Relaxed structures from a DFT study of interstitial H at the (101)[010] symmetric tilt grain boundary in θ-CuAl2

They can include metastable forms and reference structures, such as a clean host or a free molecule. Learned potentials proposed many of the starting structures, and made any amorphous part.

A periodic cell (Al112Cu56H), relaxed in r2SCAN with the first 28 atoms held:
169
Lattice="9.0021 -3.8423 0 6.0014 7.6847 0 0 0 26.5595" pbc="T T T"
Cu 6.043 -1.487 0
Al 4.078 0.1 0
Al 10.079 0.101 0
Al 1.006 0.968 0
Al 7.007 0.969 0
Cu 3.042 2.355 0
Cu 9.043 2.356 0
Al 7.079 3.943 0
Al 13.08 3.943 0
Al 4.006 4.811 0
Al 10.007 4.811 0
Cu 6.042 6.198 0
Al 8.067 -1.391 1.569
Al 5.066 2.451 1.569
Al 11.068 2.452 1.569
Al 8.067 6.294 1.569
Cu 8.968 -3.787 1.955
Cu 5.968 0.055 1.955
Cu 11.969 0.055 1.955
Cu 8.968 3.897 1.955
Cu 8.968 -3.787 24.604
Cu 5.968 0.055 24.604
Cu 11.969 0.055 24.604
Cu 8.968 3.897 24.604
Al 8.067 -1.391 24.991
Al 5.066 2.451 24.991
Al 11.068 2.452 24.991
Al 8.067 6.294 24.991
Al 2.101 1.586 2.366
Al 8.102 1.587 2.366
Al 5.103 5.428 2.366
Al 11.103 5.428 2.366
Al 3.968 0.078 3.507
Al 9.967 0.079 3.505
Al 6.969 3.919 3.506
Al 12.968 3.919 3.505
Cu 9.003 -2.257 3.809
Cu 6.001 1.588 3.81
Cu 12.006 1.584 3.813
Cu 9.002 5.427 3.812
Al 6.961 -0.759 4.17
Al 3.96 3.079 4.176
Al 9.959 3.079 4.174
Al 6.96 6.924 4.172
Al 2.053 1.581 5.365
Al 8.051 1.58 5.37
Al 5.052 5.424 5.369
Al 11.05 5.423 5.363
Cu 3.001 -0.77 5.7
Cu 9.009 -0.768 5.697
Cu 6.008 3.074 5.702
Cu 12.005 3.076 5.698
Al 8.053 -3.109 6.036
Al 5.046 0.737 6.03
Al 11.057 0.731 6.039
Al 8.06 4.57 6.042
Al 6.944 -0.774 7.19
Al 3.968 3.08 7.241
Al 9.968 3.078 7.241
Al 6.966 6.92 7.235
Cu 3.02 0.736 7.576
Cu 9.027 0.731 7.583
Cu 6.016 4.576 7.577
Cu 12.011 4.58 7.574
Al 3.976 -1.608 7.911
Al 9.973 -1.627 7.894
Al 6.965 2.233 7.911
Al 12.979 2.235 7.902
Al 8.06 -3.125 9.085
Al 5.051 0.741 9.111
Al 11.088 0.767 9.091
Al 8.062 4.578 9.103
Cu 6.034 -1.621 9.482
Cu 3.01 2.246 9.465
Cu 9.022 2.241 9.477
Cu 6.022 6.07 9.465
Al 2.074 -0.147 9.75
Al 7.92 -0.029 9.656
Al 5.052 3.745 9.783
Al 11.053 3.752 9.778
Al 10.047 -1.741 10.94
Al 3.936 -1.602 10.929
H 8.979 -0.474 10.864
Al 6.918 2.243 10.929
Al 12.944 2.247 10.923
Cu 6.041 -0.068 11.345
Cu 3.046 3.788 11.336
Cu 9.035 3.804 11.333
Cu 6.034 7.614 11.322
Al 3.949 1.398 11.736
Al 10.117 1.574 11.696
Al 6.943 5.22 11.723
Al 6.904 -2.481 11.757
Cu 8.96 -2.352 13.283
Al 4.969 -0.936 13.302
Al 10.916 -0.855 13.293
Al 1.937 -0.089 13.302
Cu 5.982 1.485 13.295
Cu 12.008 1.509 13.322
Al 8.035 2.852 13.293
Al 14.041 2.867 13.299
Al 4.936 3.737 13.295
Cu 8.96 5.33 13.299
Al 10.939 3.767 13.368
Al 7.927 -0.102 13.494
Al 6.941 -2.465 14.882
Al 3.929 1.399 14.853
Al 9.96 1.414 14.881
Al 6.941 5.222 14.865
Cu 6.021 -0.057 15.27
Cu 3.042 3.788 15.251
Cu 9.038 3.793 15.259
Cu 6.055 7.636 15.253
Al 3.909 -1.589 15.668
Al 9.924 -1.593 15.665
Al 6.911 2.256 15.66
Al 12.924 2.262 15.664
Al 2.049 -0.082 16.799
Al 8.045 -0.087 16.789
Al 5.046 3.762 16.796
Al 11.044 3.758 16.8
Cu 6.01 -1.594 17.118
Cu 3.013 2.255 17.107
Cu 9.009 2.251 17.111
Cu 6.015 6.093 17.106
Al 8.052 -3.088 17.471
Al 5.048 0.757 17.474
Al 11.053 0.757 17.474
Al 8.052 4.598 17.476
Al 3.965 -1.592 18.663
Al 9.969 -1.592 18.66
Al 6.968 2.25 18.663
Al 12.971 2.251 18.66
Cu 3.007 0.755 18.992
Cu 9.007 0.75 18.99
Cu 6.007 4.596 18.993
Cu 12.008 4.593 18.996
Al 6.963 -0.748 19.335
Al 3.964 3.096 19.333
Al 9.962 3.093 19.337
Al 6.964 6.938 19.333
Al 8.048 -3.096 20.526
Al 5.047 0.749 20.524
Al 11.048 0.745 20.524
Al 8.047 4.59 20.526
Cu 3.003 -0.752 20.867
Cu 9.004 -0.754 20.867
Cu 6.002 3.09 20.867
Cu 12.004 3.087 20.868
Al 2.043 1.592 21.198
Al 8.046 1.592 21.198
Al 5.044 5.434 21.2
Al 11.045 5.434 21.2
Al 6.96 -0.754 22.387
Al 3.959 3.087 22.388
Al 9.96 3.087 22.388
Al 6.96 6.929 22.387
Cu 9 -2.251 22.751
Cu 5.999 1.592 22.751
Cu 12.001 1.59 22.751
Cu 9 5.434 22.751
Al 3.964 0.084 23.062
Al 9.966 0.083 23.062
Al 6.965 3.926 23.062
Al 12.967 3.924 23.062
Al 2.098 1.588 24.197
Al 8.098 1.589 24.195
Al 5.099 5.43 24.196
Al 11.1 5.43 24.196

A slab (Al112Cu56H), relaxed in r2SCAN with the first 28 atoms held:
169
Lattice="9.0021 -3.8423 0 6.0014 7.6847 0 0 0 38.04" pbc="T T F"
Cu 5.957 0.001 16.125
Cu 11.958 0.001 16.125
Cu 8.958 3.843 16.125
Cu 14.96 3.843 16.125
Al 8.061 -1.443 16.526
Al 5.061 2.399 16.526
Al 11.062 2.399 16.526
Al 8.061 6.241 16.526
Cu 6.03 -1.553 18.077
Al 4.078 0.04 18.078
Al 10.079 0.041 18.078
Al 1.004 0.894 18.084
Al 7.005 0.895 18.084
Cu 3.03 2.289 18.077
Cu 9.031 2.29 18.077
Al 7.079 3.883 18.078
Al 13.08 3.883 18.078
Al 4.005 4.737 18.084
Al 10.006 4.737 18.084
Cu 6.03 6.132 18.077
Al 8.042 -1.456 19.645
Al 5.041 2.386 19.645
Al 11.043 2.386 19.645
Al 8.042 6.228 19.645
Cu 5.951 -0.002 20.035
Cu 11.953 -0.001 20.035
Cu 8.952 3.841 20.035
Cu 14.954 3.84 20.035
H 9.624 2.822 5.467
Al 7.331 -2.086 6.491
Al 4.289 1.725 6.51
Al 7.336 5.613 6.479
Al 10.386 1.745 6.569
Cu 8.969 3.788 6.695
Cu 14.981 3.821 6.748
Cu 5.966 -0.029 6.768
Cu 2.98 3.808 6.774
Al 10.012 -1.575 7.121
Al 13.02 2.285 7.133
Al 3.994 -1.569 7.159
Al 6.932 2.266 7.258
Al 2.013 -0.082 8.306
Al 8.032 -0.09 8.291
Al 4.976 3.779 8.326
Al 11.013 3.769 8.34
Cu 9.015 2.211 8.646
Cu 6.015 6.061 8.644
Cu 6.007 -1.619 8.654
Cu 2.99 2.218 8.666
Al 8.022 -3.147 8.993
Al 5.021 0.698 9.019
Al 8.027 4.529 8.971
Al 11.031 0.677 9.052
Al 3.953 -1.654 10.172
Al 9.944 -1.664 10.182
Al 6.972 2.201 10.193
Al 12.967 2.202 10.167
Cu 2.979 0.684 10.53
Cu 8.983 0.686 10.525
Cu 5.985 4.537 10.526
Cu 11.99 4.531 10.53
Al 6.951 -0.809 10.854
Al 3.95 3.032 10.868
Al 9.944 3.035 10.86
Al 6.94 6.885 10.858
Al 8.032 -3.158 12.048
Al 5.031 0.681 12.044
Al 8.032 4.529 12.043
Al 11.03 0.682 12.053
Cu 2.988 -0.819 12.393
Cu 8.987 -0.812 12.396
Cu 5.991 3.029 12.39
Cu 11.987 3.024 12.39
Al 2.022 1.525 12.722
Al 8.034 1.536 12.726
Al 5.032 5.382 12.723
Al 11.028 5.374 12.717
Al 6.941 -0.816 13.908
Al 3.941 3.027 13.905
Al 9.948 3.029 13.914
Al 6.948 6.871 13.914
Cu 8.983 -2.31 14.272
Cu 5.983 1.532 14.266
Cu 11.988 1.531 14.268
Cu 8.988 5.372 14.27
Al 3.947 0.022 14.59
Al 9.948 0.024 14.593
Al 6.955 3.862 14.584
Al 12.954 3.863 14.587
Al 2.081 1.533 15.72
Al 8.083 1.533 15.721
Al 5.087 5.375 15.717
Al 11.087 5.372 15.72
Al 2.077 1.534 20.45
Al 8.079 1.534 20.45
Al 5.079 5.376 20.45
Al 11.081 5.375 20.451
Al 3.945 0.029 21.575
Al 9.947 0.03 21.576
Al 6.947 3.871 21.575
Al 12.948 3.87 21.577
Cu 8.983 -2.308 21.894
Cu 5.982 1.534 21.894
Cu 11.984 1.534 21.894
Cu 8.983 5.376 21.894
Al 6.944 -0.811 22.25
Al 3.943 3.031 22.249
Al 9.945 3.031 22.249
Al 6.943 6.873 22.25
Al 2.035 1.533 23.432
Al 8.038 1.533 23.433
Al 5.036 5.376 23.434
Al 11.038 5.375 23.433
Cu 2.989 -0.814 23.776
Cu 8.99 -0.814 23.776
Cu 5.99 3.029 23.775
Cu 11.991 3.029 23.777
Al 8.037 -3.157 24.121
Al 5.037 0.686 24.121
Al 11.038 0.686 24.122
Al 8.038 4.528 24.121
Al 6.953 -0.808 25.311
Al 3.952 3.035 25.311
Al 9.953 3.035 25.312
Al 6.952 6.877 25.311
Cu 2.99 0.691 25.638
Cu 8.992 0.691 25.639
Cu 5.991 4.533 25.638
Cu 11.993 4.533 25.639
Al 3.955 -1.652 25.987
Al 9.957 -1.652 25.987
Al 6.956 2.19 25.987
Al 12.957 2.19 25.987
Al 8.044 -3.147 27.167
Al 5.043 0.695 27.167
Al 11.044 0.696 27.167
Al 8.045 4.538 27.167
Cu 6.006 -1.655 27.507
Cu 3.006 2.187 27.507
Cu 9.007 2.187 27.507
Cu 6.007 6.029 27.506
Al 2.038 -0.155 27.849
Al 8.039 -0.155 27.849
Al 5.039 3.687 27.849
Al 11.039 3.688 27.85
Al 3.98 -1.654 29.034
Al 9.98 -1.654 29.032
Al 6.98 2.189 29.033
Al 12.981 2.188 29.032
Cu 5.995 -0.125 29.372
Cu 2.994 3.717 29.372
Cu 8.995 3.718 29.373
Cu 5.995 7.56 29.372
Al 6.977 -2.43 29.732
Al 3.977 1.412 29.732
Al 9.978 1.413 29.732
Al 6.978 5.255 29.732
Al 1.999 -0.081 30.885
Al 7.999 -0.081 30.886
Al 4.999 3.762 30.885
Al 11 3.762 30.885
Cu 9.023 -2.379 31.267
Cu 6.022 1.464 31.268
Cu 12.023 1.464 31.267
Cu 9.023 5.306 31.269
Al 4.679 -0.604 31.534
Al 10.678 -0.603 31.532
Al 7.679 3.239 31.532
Al 13.68 3.239 31.532

A slab (Al112Cu56H), relaxed in r2SCAN with the first 28 atoms held:
169
Lattice="9.0021 -3.8423 0 6.0014 7.6847 0 0 0 38.04" pbc="T T F"
Cu 5.957 0.001 16.125
Cu 11.958 0.001 16.125
Cu 8.958 3.843 16.125
Cu 14.96 3.843 16.125
Al 8.061 -1.443 16.526
Al 5.061 2.399 16.526
Al 11.062 2.399 16.526
Al 8.061 6.241 16.526
Cu 6.03 -1.553 18.077
Al 4.078 0.04 18.078
Al 10.079 0.041 18.078
Al 1.004 0.894 18.084
Al 7.005 0.895 18.084
Cu 3.03 2.289 18.077
Cu 9.031 2.29 18.077
Al 7.079 3.883 18.078
Al 13.08 3.883 18.078
Al 4.005 4.737 18.084
Al 10.006 4.737 18.084
Cu 6.03 6.132 18.077
Al 8.042 -1.456 19.645
Al 5.041 2.386 19.645
Al 11.043 2.386 19.645
Al 8.042 6.228 19.645
Cu 5.951 -0.002 20.035
Cu 11.953 -0.001 20.035
Cu 8.952 3.841 20.035
Cu 14.954 3.84 20.035
H 10.814 -0.793 5.704
Al 7.3 -2.128 6.526
Al 4.399 1.756 6.545
Al 10.416 1.928 6.477
Al 7.329 5.609 6.484
Cu 11.92 -0.046 6.644
Cu 6.01 -0.027 6.786
Cu 14.97 3.809 6.76
Cu 8.971 3.855 6.77
Al 9.998 -1.608 7.078
Al 12.998 2.286 7.123
Al 4.011 -1.555 7.158
Al 7 2.299 7.189
Al 2.013 -0.062 8.278
Al 8.067 -0.107 8.295
Al 4.973 3.782 8.285
Al 11.035 3.788 8.338
Cu 2.994 2.221 8.634
Cu 9.013 2.227 8.638
Cu 5.985 6.059 8.639
Cu 6.014 -1.611 8.672
Al 10.993 0.677 8.931
Al 8.018 -3.151 9.038
Al 5.034 0.703 9.039
Al 8.016 4.551 9.004
Al 3.956 -1.646 10.178
Al 9.959 -1.642 10.182
Al 6.984 2.208 10.19
Al 12.932 2.183 10.157
Cu 2.973 0.693 10.516
Cu 9.002 0.691 10.521
Cu 5.979 4.536 10.522
Cu 11.985 4.533 10.547
Al 3.936 3.044 10.835
Al 6.937 6.884 10.842
Al 6.96 -0.8 10.861
Al 9.945 3.04 10.863
Al 5.022 0.691 12.037
Al 8.019 4.531 12.045
Al 8.031 -3.157 12.051
Al 11.035 0.679 12.053
Cu 2.98 -0.807 12.389
Cu 8.99 -0.805 12.402
Cu 5.977 3.032 12.389
Cu 11.986 3.021 12.399
Al 2.025 1.54 12.72
Al 8.027 1.538 12.714
Al 5.021 5.376 12.713
Al 11.024 5.379 12.72
Al 6.94 -0.814 13.906
Al 3.939 3.032 13.91
Al 9.939 3.026 13.908
Al 6.941 6.87 13.912
Cu 8.982 -2.311 14.271
Cu 5.981 1.534 14.265
Cu 11.985 1.533 14.274
Cu 8.981 5.376 14.266
Al 3.947 0.023 14.587
Al 9.951 0.022 14.597
Al 6.95 3.864 14.587
Al 12.95 3.863 14.594
Al 2.083 1.531 15.719
Al 8.083 1.534 15.719
Al 5.086 5.375 15.718
Al 11.083 5.374 15.718
Al 5.08 5.375 20.449
Al 2.077 1.534 20.451
Al 8.08 1.534 20.45
Al 11.08 5.377 20.452
Al 3.944 0.029 21.576
Al 9.947 0.028 21.576
Al 6.946 3.871 21.576
Al 12.948 3.871 21.575
Cu 8.982 -2.309 21.895
Cu 5.981 1.533 21.893
Cu 11.984 1.534 21.893
Cu 8.982 5.376 21.894
Al 6.943 -0.812 22.249
Al 3.942 3.031 22.249
Al 9.944 3.03 22.249
Al 6.943 6.873 22.249
Al 2.035 1.533 23.434
Al 8.035 1.532 23.433
Al 5.035 5.375 23.434
Al 11.036 5.375 23.433
Cu 2.988 -0.814 23.777
Cu 8.989 -0.814 23.775
Cu 5.988 3.029 23.775
Cu 11.99 3.028 23.774
Al 8.037 -3.158 24.122
Al 5.035 0.686 24.121
Al 11.037 0.686 24.121
Al 8.036 4.528 24.121
Al 6.951 -0.808 25.312
Al 3.95 3.035 25.311
Al 9.952 3.034 25.311
Al 6.951 6.876 25.312
Cu 2.989 0.691 25.639
Cu 8.99 0.69 25.639
Cu 5.99 4.532 25.64
Cu 11.991 4.533 25.638
Al 3.953 -1.653 25.987
Al 9.955 -1.653 25.987
Al 6.954 2.189 25.986
Al 12.956 2.189 25.986
Al 8.043 -3.147 27.167
Al 5.042 0.696 27.168
Al 11.043 0.696 27.167
Al 8.043 4.538 27.167
Cu 6.004 -1.656 27.507
Cu 3.004 2.187 27.507
Cu 9.005 2.187 27.506
Cu 6.004 6.029 27.508
Al 8.038 -0.156 27.85
Al 11.039 3.686 27.849
Al 2.036 -0.155 27.851
Al 5.036 3.687 27.851
Al 3.976 -1.655 29.033
Al 9.978 -1.654 29.034
Al 6.978 2.187 29.033
Al 12.979 2.188 29.035
Cu 5.993 -0.126 29.373
Cu 2.992 3.717 29.373
Cu 8.993 3.717 29.372
Cu 5.992 7.56 29.373
Al 6.976 -2.431 29.733
Al 3.975 1.413 29.732
Al 9.977 1.412 29.732
Al 6.976 5.254 29.733
Al 1.996 -0.081 30.887
Al 7.998 -0.081 30.886
Al 4.997 3.761 30.887
Al 10.999 3.76 30.886
Cu 9.02 -2.379 31.269
Cu 6.02 1.463 31.268
Cu 12.022 1.463 31.27
Cu 9.02 5.305 31.268
Al 4.674 -0.603 31.533
Al 10.679 -0.604 31.534
Al 7.679 3.236 31.532
Al 13.678 3.239 31.536

A slab (Al112Cu56H), relaxed in r2SCAN with the first 28 atoms held:
169
Lattice="9.0021 -3.8423 0 6.0014 7.6847 0 0 0 38.04" pbc="T T F"
Cu 5.957 0.001 16.125
Cu 11.958 0.001 16.125
Cu 8.958 3.843 16.125
Cu 14.96 3.843 16.125
Al 8.061 -1.443 16.526
Al 5.061 2.399 16.526
Al 11.062 2.399 16.526
Al 8.061 6.241 16.526
Cu 6.03 -1.553 18.077
Al 4.078 0.04 18.078
Al 10.079 0.041 18.078
Al 1.004 0.894 18.084
Al 7.005 0.895 18.084
Cu 3.03 2.289 18.077
Cu 9.031 2.29 18.077
Al 7.079 3.883 18.078
Al 13.08 3.883 18.078
Al 4.005 4.737 18.084
Al 10.006 4.737 18.084
Cu 6.03 6.132 18.077
Al 8.042 -1.456 19.645
Al 5.041 2.386 19.645
Al 11.043 2.386 19.645
Al 8.042 6.228 19.645
Cu 5.951 -0.002 20.035
Cu 11.953 -0.001 20.035
Cu 8.952 3.841 20.035
Cu 14.954 3.84 20.035
H 13.725 4.214 5.636
Al 7.378 -1.963 6.507
Al 4.296 1.736 6.491
Al 10.304 1.736 6.506
Al 7.331 5.597 6.479
Cu 14.909 3.8 6.702
Cu 5.963 0.001 6.757
Cu 11.962 -0.047 6.769
Cu 8.972 3.822 6.753
Al 3.974 -1.544 7.146
Al 6.995 2.286 7.128
Al 10.001 -1.549 7.191
Al 12.932 2.195 7.252
Al 1.979 -0.073 8.285
Al 7.995 -0.035 8.331
Al 5.019 3.729 8.317
Al 11.002 3.768 8.3
Cu 6 -1.63 8.618
Cu 5.982 6.07 8.624
Cu 2.991 2.211 8.665
Cu 8.996 2.236 8.656
Al 8.005 -3.139 8.987
Al 5.02 0.699 9.006
Al 11.008 0.692 9.021
Al 8.009 4.558 8.994
Al 9.935 -1.655 10.17
Al 3.958 -1.648 10.177
Al 6.955 2.211 10.179
Al 12.954 2.198 10.197
Cu 2.979 0.68 10.528
Cu 8.98 0.709 10.544
Cu 5.973 4.54 10.522
Cu 11.984 4.534 10.522
Al 6.946 -0.81 10.846
Al 6.936 6.883 10.842
Al 3.936 3.036 10.861
Al 9.944 3.051 10.859
Al 5.024 0.683 12.042
Al 11.027 0.694 12.05
Al 8.019 4.534 12.04
Al 8.026 -3.159 12.051
Cu 2.977 -0.813 12.397
Cu 8.982 -0.815 12.387
Cu 5.982 3.03 12.394
Cu 11.985 3.037 12.401
Al 2.018 1.532 12.713
Al 8.028 1.546 12.726
Al 5.028 5.382 12.723
Al 11.024 5.382 12.713
Al 6.937 -0.817 13.906
Al 3.939 3.03 13.907
Al 9.943 3.03 13.912
Al 6.939 6.874 13.912
Cu 8.983 -2.306 14.271
Cu 5.979 1.532 14.27
Cu 11.986 1.534 14.272
Cu 8.984 5.377 14.27
Al 3.947 0.024 14.591
Al 9.951 0.022 14.588
Al 6.951 3.863 14.588
Al 12.953 3.866 14.595
Al 2.081 1.533 15.72
Al 8.084 1.532 15.716
Al 5.086 5.374 15.72
Al 11.086 5.375 15.721
Al 2.079 1.533 20.449
Al 5.079 5.375 20.45
Al 8.08 1.535 20.45
Al 11.082 5.375 20.451
Al 3.945 0.029 21.575
Al 9.947 0.029 21.575
Al 6.946 3.872 21.576
Al 12.949 3.87 21.577
Cu 8.984 -2.309 21.894
Cu 5.983 1.533 21.893
Cu 11.984 1.534 21.894
Cu 8.983 5.376 21.893
Al 6.944 -0.812 22.249
Al 9.946 3.032 22.249
Al 6.943 6.873 22.25
Al 3.944 3.032 22.25
Al 2.036 1.533 23.434
Al 8.037 1.533 23.433
Al 5.036 5.375 23.434
Al 11.038 5.375 23.434
Cu 2.989 -0.813 23.775
Cu 8.99 -0.814 23.775
Cu 5.99 3.029 23.776
Cu 11.991 3.029 23.776
Al 8.038 -3.157 24.122
Al 5.037 0.686 24.121
Al 11.039 0.685 24.121
Al 8.037 4.528 24.121
Al 6.953 -0.808 25.311
Al 3.952 3.035 25.312
Al 9.953 3.035 25.311
Al 6.952 6.877 25.312
Cu 2.991 0.691 25.639
Cu 8.992 0.691 25.638
Cu 5.992 4.533 25.64
Cu 11.993 4.533 25.639
Al 3.955 -1.653 25.986
Al 9.957 -1.652 25.987
Al 6.956 2.19 25.986
Al 12.958 2.19 25.987
Al 8.044 -3.146 27.168
Al 5.043 0.696 27.167
Al 11.045 0.696 27.167
Al 8.044 4.539 27.168
Cu 6.006 -1.655 27.507
Cu 3.005 2.188 27.508
Cu 9.007 2.187 27.507
Cu 6.006 6.03 27.508
Al 8.039 -0.155 27.85
Al 2.037 -0.154 27.851
Al 5.038 3.689 27.851
Al 11.04 3.687 27.85
Al 3.979 -1.654 29.034
Al 9.98 -1.653 29.035
Al 6.979 2.189 29.034
Al 12.981 2.189 29.035
Cu 5.994 -0.125 29.372
Cu 2.994 3.718 29.373
Cu 8.995 3.718 29.373
Cu 5.994 7.561 29.373
Al 6.977 -2.429 29.733
Al 3.976 1.413 29.733
Al 9.978 1.413 29.732
Al 6.978 5.256 29.733
Al 1.997 -0.08 30.887
Al 7.999 -0.08 30.886
Al 4.998 3.763 30.887
Al 11 3.762 30.886
Cu 9.022 -2.378 31.269
Cu 6.021 1.464 31.268
Cu 12.023 1.465 31.269
Cu 9.022 5.307 31.269
Al 4.677 -0.602 31.533
Al 10.679 -0.601 31.535
Al 7.677 3.241 31.534
Al 13.68 3.241 31.535

A slab (Al112Cu56H), relaxed in r2SCAN with the first 28 atoms held:
169
Lattice="9.0021 -3.8423 0 6.0014 7.6847 0 0 0 38.04" pbc="T T F"
Cu 5.957 0.001 16.125
Cu 11.958 0.001 16.125
Cu 8.958 3.843 16.125
Cu 14.96 3.843 16.125
Al 8.061 -1.443 16.526
Al 5.061 2.399 16.526
Al 11.062 2.399 16.526
Al 8.061 6.241 16.526
Cu 6.03 -1.553 18.077
Al 4.078 0.04 18.078
Al 10.079 0.041 18.078
Al 1.004 0.894 18.084
Al 7.005 0.895 18.084
Cu 3.03 2.289 18.077
Cu 9.031 2.29 18.077
Al 7.079 3.883 18.078
Al 13.08 3.883 18.078
Al 4.005 4.737 18.084
Al 10.006 4.737 18.084
Cu 6.03 6.132 18.077
Al 8.042 -1.456 19.645
Al 5.041 2.386 19.645
Al 11.043 2.386 19.645
Al 8.042 6.228 19.645
Cu 5.951 -0.002 20.035
Cu 11.953 -0.001 20.035
Cu 8.952 3.841 20.035
Cu 14.954 3.84 20.035
Al 6.874 -2.522 6.513
Al 4.305 1.739 6.489
Al 10.423 1.839 6.456
Al 7.298 5.588 6.495
Cu 3.014 3.846 6.741
Cu 8.955 3.812 6.744
Cu 5.925 -0.075 6.763
Cu 14.977 3.847 6.76
Al 10.162 -1.692 6.964
H 8.902 -0.569 7.008
Al 3.987 -1.594 7.109
Al 6.977 2.24 7.149
Al 13.047 2.286 7.118
Al 2.026 -0.098 8.318
Al 7.935 -0.084 8.335
Al 5.027 3.76 8.299
Al 11.019 3.761 8.346
Cu 9.018 2.211 8.611
Cu 6.002 -1.616 8.684
Cu 2.985 2.248 8.653
Cu 6.011 6.071 8.654
Al 8.022 -3.147 9.02
Al 5.001 0.703 9.005
Al 11.06 0.736 8.984
Al 8.023 4.535 8.995
Al 3.95 -1.647 10.187
Al 9.958 -1.645 10.168
Al 6.963 2.204 10.166
Al 12.968 2.209 10.196
Cu 2.981 0.699 10.526
Cu 8.996 0.685 10.489
Cu 5.986 4.539 10.522
Cu 11.983 4.536 10.556
Al 6.939 -0.804 10.891
Al 9.952 3.03 10.855
Al 3.945 3.054 10.853
Al 6.941 6.889 10.864
Al 11.032 0.693 12.043
Al 8.036 4.526 12.036
Al 8.027 -3.152 12.056
Al 5.018 0.697 12.052
Cu 2.98 -0.809 12.396
Cu 8.992 -0.804 12.384
Cu 5.993 3.031 12.387
Cu 11.984 3.031 12.414
Al 2.026 1.541 12.719
Al 8.034 1.54 12.706
Al 5.026 5.377 12.72
Al 11.023 5.381 12.737
Al 6.946 -0.806 13.907
Al 3.945 3.029 13.907
Al 9.941 3.026 13.916
Al 6.939 6.876 13.91
Cu 8.982 -2.303 14.271
Cu 5.986 1.536 14.27
Cu 11.988 1.53 14.275
Cu 8.98 5.377 14.27
Al 3.95 0.024 14.589
Al 9.952 0.025 14.585
Al 6.952 3.863 14.588
Al 12.952 3.865 14.599
Al 2.082 1.534 15.718
Al 8.086 1.533 15.721
Al 5.087 5.372 15.721
Al 11.083 5.376 15.72
Al 2.078 1.534 20.449
Al 8.08 1.534 20.45
Al 5.079 5.376 20.45
Al 11.081 5.376 20.45
Al 3.945 0.029 21.574
Al 9.948 0.029 21.576
Al 6.947 3.871 21.575
Al 12.948 3.871 21.575
Cu 8.984 -2.309 21.894
Cu 5.983 1.534 21.893
Cu 11.984 1.534 21.894
Cu 8.984 5.376 21.894
Al 6.945 -0.812 22.248
Al 3.943 3.031 22.249
Al 9.945 3.031 22.249
Al 6.944 6.872 22.249
Al 2.036 1.533 23.433
Al 8.037 1.532 23.433
Al 5.037 5.375 23.433
Al 11.039 5.375 23.433
Cu 2.989 -0.814 23.775
Cu 8.99 -0.814 23.775
Cu 5.99 3.028 23.775
Cu 11.992 3.028 23.775
Al 8.038 -3.157 24.122
Al 5.037 0.685 24.121
Al 11.039 0.685 24.121
Al 8.038 4.528 24.121
Al 6.953 -0.808 25.311
Al 3.952 3.035 25.311
Al 9.954 3.034 25.311
Al 6.953 6.877 25.312
Cu 2.991 0.691 25.638
Cu 8.993 0.69 25.639
Cu 5.992 4.533 25.639
Cu 11.993 4.533 25.639
Al 3.956 -1.652 25.986
Al 9.958 -1.652 25.986
Al 6.956 2.19 25.986
Al 12.958 2.189 25.986
Al 8.045 -3.147 27.166
Al 5.044 0.696 27.167
Al 11.046 0.696 27.167
Al 8.045 4.538 27.166
Cu 6.007 -1.655 27.507
Cu 3.006 2.187 27.507
Cu 9.007 2.188 27.506
Cu 6.007 6.03 27.507
Al 2.039 -0.155 27.85
Al 8.04 -0.155 27.849
Al 5.039 3.688 27.849
Al 11.041 3.688 27.849
Al 3.98 -1.653 29.034
Al 9.981 -1.653 29.033
Al 6.98 2.189 29.033
Al 12.982 2.189 29.033
Cu 5.995 -0.125 29.372
Cu 2.994 3.718 29.372
Cu 8.996 3.718 29.372
Cu 5.995 7.56 29.372
Al 6.977 -2.43 29.732
Al 3.978 1.413 29.732
Al 9.979 1.413 29.732
Al 6.979 5.256 29.732
Al 1.999 -0.08 30.885
Al 8.001 -0.081 30.884
Al 5 3.763 30.885
Al 11 3.762 30.886
Cu 9.023 -2.378 31.267
Cu 6.023 1.464 31.267
Cu 12.024 1.464 31.268
Cu 9.023 5.307 31.268
Al 4.677 -0.601 31.533
Al 10.679 -0.602 31.533
Al 7.68 3.24 31.532
Al 13.68 3.24 31.533
